Relaxed point defects in Ca2MgO3 (P-3m1)

Each is one defect in a periodic cell, named by the atoms that it adds and removes. Nearby atoms may have rearranged, and its site needn't be the most stable one. Unless it was free, the lattice is the bulk crystal's, which may come from another functional.

One interstitial S atom (Ca18Mg9O27S, charge -2), relaxed in r2SCAN:
55
Lattice="-9.7709 0 0 -4.8854 -8.4618 0 -4.8854 2.8206 7.999" pbc="T T T"
Mg -6.519 -5.655 0.075
Mg -9.497 -5.482 0.083
Mg -3.546 -5.49 0.07
Mg -11.398 -2.809 0.106
Mg -8.154 -2.819 0.077
Mg -4.876 -2.815 0.075
Mg -6.525 -0.325 0.074
Mg -9.791 -0.014 0.108
Mg -3.244 -0.01 0.108
O -6.516 -7.554 1.205
O -9.799 -1.868 1.207
O -3.233 -1.868 1.204
O -13.207 -7.629 1.319
O -9.594 -7.622 1.323
O -8.106 -4.682 1.255
O -4.92 -4.687 1.255
O -11.392 -4.496 1.324
O -6.517 -1.921 1.255
Ca -11.401 -6.581 2.422
Ca -14.668 -6.615 2.668
Ca -8.136 -6.612 2.668
Ca -6.513 -3.761 2.748
Ca -13.007 -3.74 2.665
Ca -9.789 -3.739 2.67
Ca -11.404 -0.942 2.669
Ca -8.175 -0.936 2.668
Ca -4.858 -0.932 2.665
O -16.287 -5.993 3.965
O -12.995 -5.664 4.022
O -9.806 -5.662 4.025
O -14.357 -2.646 3.961
O -8.439 -2.649 3.97
O -6.516 0.038 4.022
O -11.4 -2.821 4.104
O -13.027 -0.004 4.106
O -9.774 -0.004 4.105
O -6.509 -3.767 4.814
Ca -14.605 -4.735 5.458
Ca -11.401 -4.71 5.453
Ca -8.191 -4.733 5.454
Ca -12.996 -1.865 5.473
Ca -9.807 -1.863 5.475
Ca -6.515 -1.827 5.454
Ca -11.4 0.898 5.474
Ca -8.136 0.94 5.454
Ca -4.892 0.939 5.452
O -12.965 -3.731 6.923
O -9.84 -3.733 6.921
O -14.598 -0.901 6.92
O -8.206 -0.901 6.921
O -13.038 1.806 6.919
O -9.768 1.805 6.922
O -6.514 1.88 6.871
O -11.402 -0.942 6.957
S -16.288 -3.762 7.389

One interstitial S atom (Ca18Mg9O27S), loosely relaxed in r2SCAN:
55
Lattice="-9.7709 0 0 -4.8854 -8.4618 0 -4.8854 2.8206 7.999" pbc="T T T"
Mg -8.107 -8.421 0.018
Mg -6.51 -5.63 0.006
Mg -8.2 -2.984 0.009
Mg -4.808 -2.982 0.017
Mg -11.392 -2.815 0.022
S -11.628 -7.563 1.008
O -13.431 -7.517 1.121
O -9.535 -7.427 1.15
O -6.496 -2.158 1.137
O -9.77 -1.865 1.148
O -3.278 -1.845 1.146
O -6.528 -7.495 1.17
O -8.143 -4.696 1.177
O -4.851 -4.707 1.174
O -11.39 -4.569 1.226
Ca -11.409 -0.932 2.546
Ca -8.099 -0.887 2.548
Ca -4.962 -0.844 2.517
Ca -14.689 -6.518 2.64
Ca -8.117 -6.526 2.616
Ca -6.504 -3.783 2.647
Ca -13.055 -3.674 2.601
Ca -9.724 -3.68 2.602
Ca -11.341 -6.262 2.973
O -3.285 -0.002 3.949
O -11.391 -2.799 3.996
O -8.115 -2.753 3.972
O -4.894 -2.745 3.963
O -9.744 -0.004 3.955
O -16.278 -5.64 4.057
O -13.092 -5.542 4.086
O -9.651 -5.529 4.12
O -6.509 0.14 4.051
Ca -6.5 -1.747 5.345
Ca -11.399 0.849 5.253
Ca -13.048 -1.873 5.393
Ca -9.741 -1.875 5.39
Ca -8.151 0.964 5.437
Ca -4.857 0.958 5.441
Ca -14.69 -4.636 5.482
Ca -11.388 -4.611 5.494
Ca -8.073 -4.643 5.511
O -16.255 -3.467 6.639
O -13.013 -3.725 6.825
O -9.769 -3.714 6.823
O -11.387 -0.957 6.79
O -14.641 -0.905 6.845
O -8.144 -0.906 6.846
O -13.013 1.772 6.77
O -9.758 1.802 6.761
O -6.517 1.923 6.838
Mg -11.375 1.957 7.731
Mg -14.705 -2.79 7.997
Mg -8.1 -2.732 7.972
Mg -5.004 2.801 7.998

One interstitial S atom (Ca18Mg9O27S, charge +2), loosely relaxed in r2SCAN:
55
Lattice="-9.7709 0 0 -4.8854 -8.4618 0 -4.8854 2.8206 7.999" pbc="T T T"
Mg -8.071 -8.447 0
Mg -6.514 -5.604 0.009
Mg -3.459 -5.421 0.015
Mg -8.252 -2.946 0.018
Mg -4.774 -2.928 0.019
Mg -11.399 -2.819 0.038
Mg -9.589 -5.49 0.061
S -11.523 -7.351 0.559
O -13.258 -7.396 0.98
O -9.535 -7.404 1.069
O -9.751 -1.859 1.146
O -3.273 -1.865 1.145
O -6.491 -7.49 1.16
O -8.127 -4.661 1.197
O -4.894 -4.656 1.194
O -11.4 -4.584 1.246
O -6.512 -2.02 1.262
Ca -11.402 -0.934 2.532
Ca -14.678 -6.526 2.613
Ca -8.108 -6.538 2.61
Ca -13.044 -3.687 2.641
Ca -9.751 -3.691 2.636
Ca -8.132 -0.937 2.573
Ca -4.891 -0.906 2.554
Ca -6.51 -3.768 2.663
Ca -11.361 -6.363 2.842
O -9.738 0.012 3.923
O -3.282 0.004 3.94
O -11.397 -2.779 4.007
O -6.516 0.051 3.957
O -16.274 -5.616 4.074
O -13.064 -5.584 4.062
O -9.713 -5.578 4.081
O -14.683 -2.791 4.066
O -8.115 -2.787 4.059
Ca -11.397 0.86 5.226
Ca -13.021 -1.851 5.398
Ca -9.783 -1.842 5.386
Ca -6.512 -1.811 5.399
Ca -8.133 0.942 5.411
Ca -4.889 0.928 5.416
Ca -14.631 -4.702 5.47
Ca -8.163 -4.701 5.465
Ca -11.398 -4.622 5.472
O -13.024 -3.688 6.825
O -9.779 -3.671 6.817
O -11.397 -0.864 6.845
O -8.138 -0.938 6.844
O -13.054 1.774 6.771
O -9.744 1.78 6.765
O -6.516 1.907 6.825
O -14.668 -0.962 6.859
O -16.343 -3.682 7.122
Mg -11.391 1.846 7.712
Mg -4.992 2.801 7.974

One interstitial S atom (Ca18Mg9O27S, charge +4), loosely relaxed in r2SCAN:
55
Lattice="-9.7709 0 0 -4.8854 -8.4618 0 -4.8854 2.8206 7.999" pbc="T T T"
Mg -6.602 -5.652 0.05
Mg -8.104 -2.865 0.016
Mg -11.32 -2.818 0.024
Mg -4.871 -2.751 0.041
Mg -9.492 -5.33 0.058
S -11.867 -6.615 0.361
O -12.746 -7.801 0.931
O -10.501 -7.12 0.946
O -6.515 -7.535 1.157
O -8.067 -4.692 1.234
O -11.178 -4.575 1.207
O -6.458 -1.968 1.214
O -9.701 -1.84 1.151
O -3.266 -1.821 1.156
O -4.921 -4.664 1.276
Ca -14.689 -6.566 2.621
Ca -12.986 -3.723 2.597
Ca -9.7 -3.704 2.649
Ca -11.378 -0.952 2.556
Ca -8.093 -1.018 2.642
Ca -8.077 -6.556 2.651
Ca -6.482 -3.774 2.674
Ca -4.872 -1.018 2.666
Ca -11.378 -6.466 2.979
O -9.714 0.009 3.934
O -3.26 -0.001 3.941
O -16.271 -5.669 4.04
O -13.062 -5.615 4.045
O -11.384 -2.827 4.01
O -6.492 0.002 4.004
O -9.729 -5.635 4.054
O -14.645 -2.818 4.071
O -8.092 -2.821 4.088
Ca -9.797 -1.846 5.318
Ca -11.376 0.865 5.336
Ca -8.198 -4.758 5.385
Ca -14.609 -4.726 5.425
Ca -12.993 -1.88 5.404
Ca -6.5 -1.834 5.427
Ca -8.152 0.923 5.434
Ca -4.831 0.888 5.439
Ca -11.403 -4.633 5.483
O -14.613 -0.953 6.838
O -8.151 -0.887 6.832
O -12.986 1.784 6.796
O -6.467 1.859 6.799
O -16.377 -3.957 6.87
O -9.771 -3.756 6.88
O -11.35 -0.969 6.853
O -9.741 1.864 6.878
O -13.086 -3.762 6.958
Mg -8.758 -2.389 7.829
Mg -11.392 2.231 7.873
Mg -7.934 2.695 7.914
Mg -4.942 2.691 7.937

One interstitial S atom (Ca18Mg9O27S, charge -1, atomic moments summing to 0.8 μB), relaxed in r2SCAN:
55
Lattice="-9.7709 0 0 -4.8854 -8.4618 0 -4.8854 2.8206 7.999" pbc="T T T"
Mg -6.517 -5.631 0.076
Mg -9.501 -5.484 0.087
Mg -3.535 -5.487 0.083
Mg -11.4 -2.799 0.105
Mg -8.133 -2.83 0.077
Mg -4.898 -2.828 0.076
Mg -6.52 -0.318 0.084
Mg -9.795 -0.016 0.105
Mg -3.237 -0.014 0.107
O -6.516 -7.554 1.207
O -9.799 -1.868 1.207
O -3.233 -1.869 1.206
O -13.154 -7.599 1.286
O -9.649 -7.594 1.288
O -8.097 -4.676 1.258
O -4.933 -4.678 1.259
O -11.396 -4.56 1.286
O -6.516 -1.936 1.258
Ca -11.402 -6.583 2.49
Ca -14.665 -6.61 2.646
Ca -8.137 -6.61 2.646
Ca -13.01 -3.744 2.645
Ca -9.79 -3.742 2.647
Ca -8.171 -0.937 2.647
Ca -4.861 -0.935 2.645
Ca -11.402 -0.942 2.659
Ca -6.514 -3.763 2.861
O -16.287 -5.885 3.95
O -14.449 -2.702 3.948
O -12.988 -5.667 4.016
O -9.814 -5.667 4.016
O -8.351 -2.703 3.953
O -6.515 0.045 4.015
O -11.4 -2.822 4.085
O -13.028 -0.004 4.085
O -9.773 -0.003 4.085
O -6.511 -3.765 5.166
Ca -14.521 -4.783 5.465
Ca -8.277 -4.781 5.463
Ca -11.399 -4.704 5.457
Ca -13.011 -1.874 5.457
Ca -9.792 -1.872 5.458
Ca -6.516 -1.728 5.463
Ca -11.4 0.917 5.457
Ca -8.142 0.937 5.457
Ca -4.886 0.937 5.458
O -12.967 -3.733 6.915
O -9.835 -3.733 6.914
O -14.601 -0.904 6.912
O -11.402 -0.942 6.922
O -8.202 -0.904 6.914
O -13.035 1.81 6.912
O -9.768 1.809 6.915
O -6.516 1.879 6.866
S -16.287 -3.763 7.285

One interstitial S atom (Ca18Mg9O27S, charge +1, atomic moments summing to 0.8 μB), loosely relaxed in r2SCAN:
55
Lattice="-9.7709 0 0 -4.8854 -8.4618 0 -4.8854 2.8206 7.999" pbc="T T T"
Mg -8.1 -8.432 0.006
Mg -6.511 -5.622 0.01
Mg -9.746 -5.543 0.02
Mg -8.221 -2.97 0.012
Mg -4.794 -2.962 0.021
Mg -11.394 -2.806 0.025
S -11.59 -7.49 0.853
O -13.341 -7.484 1.06
O -9.569 -7.423 1.125
O -9.763 -1.858 1.148
O -3.276 -1.85 1.146
O -6.516 -7.497 1.167
O -8.15 -4.686 1.179
O -4.855 -4.689 1.177
O -11.399 -4.57 1.236
O -6.502 -2.101 1.191
Ca -11.406 -0.934 2.543
Ca -4.922 -0.881 2.536
Ca -14.68 -6.523 2.624
Ca -8.12 -6.532 2.609
Ca -13.051 -3.678 2.623
Ca -9.735 -3.683 2.618
Ca -8.113 -0.919 2.556
Ca -6.507 -3.785 2.651
Ca -11.345 -6.291 2.937
O -9.736 -0.001 3.936
O -3.284 -0.003 3.945
O -11.394 -2.792 4.006
O -8.114 -2.766 4.005
O -4.903 -2.765 4.007
O -6.513 0.101 3.983
O -16.275 -5.636 4.057
O -13.081 -5.557 4.081
O -9.674 -5.545 4.111
Ca -11.396 0.85 5.235
Ca -13.036 -1.868 5.4
Ca -9.758 -1.866 5.391
Ca -6.505 -1.779 5.369
Ca -4.869 0.944 5.429
Ca -8.143 0.956 5.421
Ca -14.675 -4.66 5.488
Ca -8.105 -4.665 5.504
Ca -11.393 -4.615 5.495
O -13.022 -3.715 6.836
O -9.773 -3.701 6.831
O -16.286 -3.513 6.796
O -14.652 -0.922 6.848
O -11.39 -0.92 6.816
O -8.142 -0.909 6.841
O -13.028 1.767 6.766
O -9.746 1.793 6.762
O -6.514 1.911 6.833
Mg -11.377 1.901 7.714
Mg -8.176 -2.646 7.983
Mg -5.002 2.799 7.986

One interstitial S atom (Ca18Mg9O27S, charge +3, atomic moments summing to 0.8 μB), loosely relaxed in r2SCAN:
55
Lattice="-9.7709 0 0 -4.8854 -8.4618 0 -4.8854 2.8206 7.999" pbc="T T T"
Mg -6.696 -5.716 0.036
Mg -9.493 -5.613 0.036
Mg -8.113 -2.836 0.034
Mg -4.912 -2.634 0.036
Mg -6.387 -0.261 0.041
Mg -3.25 -0.008 0.025
S -12.172 -6.151 0.435
O -12.848 -7.644 1.026
O -11.205 -4.79 1.034
O -6.483 -7.524 1.145
O -3.243 -1.913 1.147
O -9.725 -7.554 1.234
O -8.107 -4.727 1.197
O -9.748 -1.893 1.153
O -6.475 -1.905 1.199
O -4.988 -4.647 1.305
Ca -11.395 -0.946 2.536
Ca -14.667 -6.569 2.596
Ca -13.042 -3.768 2.593
Ca -9.71 -3.773 2.605
Ca -8.104 -0.987 2.605
Ca -8.082 -6.616 2.651
Ca -6.526 -3.761 2.659
Ca -4.826 -0.979 2.657
Ca -11.225 -6.682 2.851
O -11.402 -2.864 3.922
O -9.738 0.021 3.92
O -12.989 -5.669 3.951
O -12.982 -0.026 4.031
O -16.249 -5.645 4.072
O -9.698 -5.637 4.064
O -14.64 -2.859 4.072
O -8.124 -2.831 4.05
O -6.486 -0.066 4.066
Ca -9.834 -1.845 5.176
Ca -14.585 -4.749 5.385
Ca -11.407 -4.712 5.404
Ca -8.152 -4.731 5.446
Ca -12.986 -1.897 5.406
Ca -6.495 -1.861 5.447
Ca -11.364 0.907 5.409
Ca -8.144 0.949 5.405
Ca -4.815 0.898 5.474
O -9.855 -3.785 6.784
O -8.168 -0.861 6.783
O -6.494 1.862 6.831
O -13.04 -3.782 6.854
O -14.6 -0.986 6.86
O -11.254 -1.028 6.869
O -12.96 1.851 6.86
O -9.76 1.895 6.856
O -16.222 -3.805 7.154
Mg -9.128 -2.255 7.656
Mg -6.499 0.086 7.957
Mg -4.962 2.754 7.95
